Relaxed structures: I4/mmm In(101) on P6/mmm ZrB2(11-20)

10 cells of In(101) on 5 of ZrB2(11-20), with [3-1-3] along [1-10-2]; the film is strained by +1.9% and +0.1% in the plane and −1.5% along its normal. The learned potential PET-MAD placed the film on the substrate, for up to three pairs of terminations. DFT then relaxed up to 6 Å on each side of the interface, with the rest of the substrate held and the rest of the film rigid, and the same atoms of each slab alone.

The interface (B80In50Zr40), relaxed in r2SCAN+rVV10:
170
Lattice="-7.0942 5.4812 0 -3.5471 -10.9624 0 0 0 38.4" pbc="T T F"
Zr -3.547 -8.222 7.213
Zr -7.094 -2.741 7.213
Zr -3.547 -2.741 7.213
Zr -7.094 2.74 7.213
Zr -3.547 2.74 7.213
B -8.867 -6.337 7.347
B -5.32 -6.337 7.347
B -8.869 -4.627 7.347
B -5.322 -4.627 7.347
B -1.774 -4.627 7.347
B -8.867 -0.856 7.347
B -5.32 -0.856 7.347
B -1.773 -0.856 7.347
B -5.322 0.854 7.347
B -1.774 0.854 7.347
B -5.32 -9.128 8.81
B -5.319 -7.318 8.812
Zr -7.093 -5.481 8.825
Zr -3.546 -5.481 8.825
B -8.868 -3.647 8.81
B -5.32 -3.647 8.81
B -1.773 -3.647 8.81
B -8.866 -1.836 8.812
B -5.319 -1.837 8.812
B -1.772 -1.837 8.812
Zr -7.093 0 8.825
Zr -3.546 0 8.825
B -5.32 1.835 8.81
B -5.319 3.645 8.812
Zr -7.093 5.481 8.825
Zr -3.547 -8.221 10.401
B -8.867 -6.395 10.42
B -5.32 -6.395 10.42
B -8.868 -4.566 10.42
B -5.321 -4.566 10.42
B -1.774 -4.566 10.42
Zr -7.094 -2.74 10.401
Zr -3.547 -2.74 10.401
B -8.867 -0.914 10.42
B -5.32 -0.914 10.42
B -1.773 -0.914 10.42
B -5.321 0.915 10.42
B -1.774 0.915 10.42
Zr -7.094 2.741 10.401
Zr -3.547 2.741 10.401
B -5.321 -9.135 11.992
B -5.321 -7.308 11.992
Zr -7.094 -5.481 11.992
Zr -3.547 -5.481 11.992
B -8.868 -3.654 11.992
B -5.321 -3.654 11.992
B -1.774 -3.654 11.992
B -8.868 -1.827 11.992
B -5.321 -1.827 11.992
B -1.774 -1.827 11.992
Zr -7.094 0 11.992
Zr -3.547 0 11.992
Zr 0 0 11.992
B -5.321 1.827 11.992
B -5.321 3.654 11.992
Zr -3.549 -8.221 13.57
B -8.87 -6.394 13.572
B -5.322 -6.394 13.574
B -8.865 -4.569 13.57
B -5.318 -4.569 13.575
B -1.772 -4.569 13.574
Zr -7.092 -2.742 13.57
Zr -3.547 -2.742 13.571
B -8.871 -0.913 13.571
B -5.321 -0.913 13.573
B -1.775 -0.914 13.575
B -5.319 0.913 13.575
B -1.774 0.912 13.574
Zr -7.095 2.74 13.567
Zr -3.548 2.741 13.571
B -8.873 -3.656 15.143
B -8.864 -1.826 15.144
B -5.326 -9.138 15.156
B -5.316 -7.306 15.155
Zr -7.092 -5.482 15.157
Zr -3.549 -5.482 15.159
B -5.324 -3.658 15.155
B -1.778 -3.658 15.155
B -5.315 -1.826 15.156
B -1.771 -1.827 15.156
Zr -7.093 -0.003 15.154
Zr -3.547 0 15.158
Zr -0.003 0.001 15.152
B -5.324 1.825 15.154
B -5.317 3.657 15.152
B -8.877 -6.381 16.743
B -8.871 -4.59 16.736
B -1.767 -4.585 16.75
B -8.866 -0.895 16.742
Zr -7.093 -8.217 16.772
Zr -3.547 -8.222 16.75
B -5.327 -6.382 16.764
B -5.312 -4.583 16.764
Zr -7.094 -2.743 16.751
Zr -3.547 -2.747 16.773
B -5.316 -0.899 16.757
B -1.77 -0.905 16.758
B -5.325 0.902 16.754
B -1.779 0.895 16.76
Zr -7.096 2.739 16.756
B -5.335 -7.349 18.249
B -8.87 -3.642 18.209
B -5.31 -3.615 18.25
B -1.77 -3.622 18.224
B -5.305 -1.863 18.245
B -1.769 -1.889 18.226
B -8.869 -1.847 18.216
B -5.327 1.887 18.217
B -5.322 3.62 18.216
B -5.338 -9.103 18.251
Zr -7.105 -5.468 18.332
Zr -3.539 -5.495 18.344
Zr -7.077 -0.012 18.338
Zr -3.551 -0.002 18.332
Zr -0.015 0.003 18.334
In -3.373 -8.226 19.924
In -7.316 -2.757 19.951
In -8.981 -6.511 20.612
In -1.665 -4.457 20.636
In -1.502 -1.536 20.599
In -5.605 1.555 20.577
In -5.941 -6.779 20.737
In -4.72 -4.15 20.739
In -4.869 -1.256 20.755
In -2.335 1.276 20.791
In -8.971 -3.054 22.654
In -3.247 -2.016 23.348
In -0.696 0.251 23.312
In -7.158 2.439 23.256
In -2.54 -5.325 23.389
In -6.573 -0.937 23.369
In -4.042 1.418 23.447
In -4.909 -7.443 23.462
In -8.231 -6.22 23.469
In -5.873 -4.155 23.502
In -3.866 -8.754 26.076
In -7.059 -7.658 26.076
In -4.576 -5.466 26.076
In -7.768 -4.369 26.076
In -2.093 -3.273 26.076
In -5.285 -2.177 26.076
In -8.477 -1.081 26.076
In -2.802 0.016 26.076
In -5.995 1.112 26.076
In -6.704 4.401 26.076
In -5.775 -9.107 28.66
In -3.292 -6.914 28.66
In -6.484 -5.818 28.66
In -9.677 -4.722 28.66
In -4.001 -3.625 28.66
In -7.194 -2.529 28.66
In -1.518 -1.433 28.66
In -4.711 -0.337 28.66
In -7.903 0.76 28.66
In -5.42 2.952 28.66
In -5.197 -7.255 31.342
In -8.39 -6.158 31.342
In -2.715 -5.062 31.342
In -5.907 -3.966 31.342
In -9.099 -2.87 31.342
In -3.424 -1.774 31.342
In -6.616 -0.677 31.342
In -0.941 0.419 31.342
In -4.133 1.515 31.342
In -7.326 2.611 31.342

The strained slab of I4/mmm In(101) alone (In50), relaxed in r2SCAN+rVV10:
50
Lattice="-7.0942 5.4812 0 -3.5471 -10.9624 0 0 0 24" pbc="T T F"
In -3.234 -7.177 6.597
In -6.426 -6.08 6.599
In -9.618 -4.984 6.599
In -3.94 -3.888 6.596
In -7.135 -2.792 6.598
In -1.458 -1.694 6.598
In -4.652 -0.601 6.598
In -7.844 0.497 6.601
In -2.171 1.593 6.599
In -5.362 2.689 6.603
In -5.13 -7.425 9.303
In -8.32 -6.327 9.306
In -2.647 -5.235 9.303
In -5.834 -4.135 9.302
In -9.03 -3.039 9.303
In -3.351 -1.944 9.303
In -6.546 -0.849 9.304
In -0.871 0.251 9.304
In -4.065 1.343 9.305
In -7.258 2.441 9.306
In -3.851 -8.871 11.992
In -7.043 -7.775 11.992
In -4.56 -5.582 11.992
In -7.753 -4.486 11.992
In -2.077 -3.39 11.992
In -5.27 -2.293 11.992
In -8.462 -1.197 11.992
In -2.787 -0.101 11.992
In -5.979 0.995 11.992
In -6.688 4.284 11.992
In -5.759 -9.223 14.576
In -3.276 -7.031 14.576
In -6.469 -5.934 14.576
In -9.661 -4.838 14.576
In -3.986 -3.742 14.576
In -7.178 -2.646 14.576
In -1.503 -1.549 14.576
In -4.695 -0.453 14.576
In -7.888 0.643 14.576
In -5.404 2.836 14.576
In -5.182 -7.371 17.258
In -8.374 -6.275 17.258
In -2.699 -5.179 17.258
In -5.891 -4.082 17.258
In -9.084 -2.986 17.258
In -3.409 -1.89 17.258
In -6.601 -0.794 17.258
In -0.925 0.302 17.258
In -4.118 1.399 17.258
In -7.31 2.495 17.258
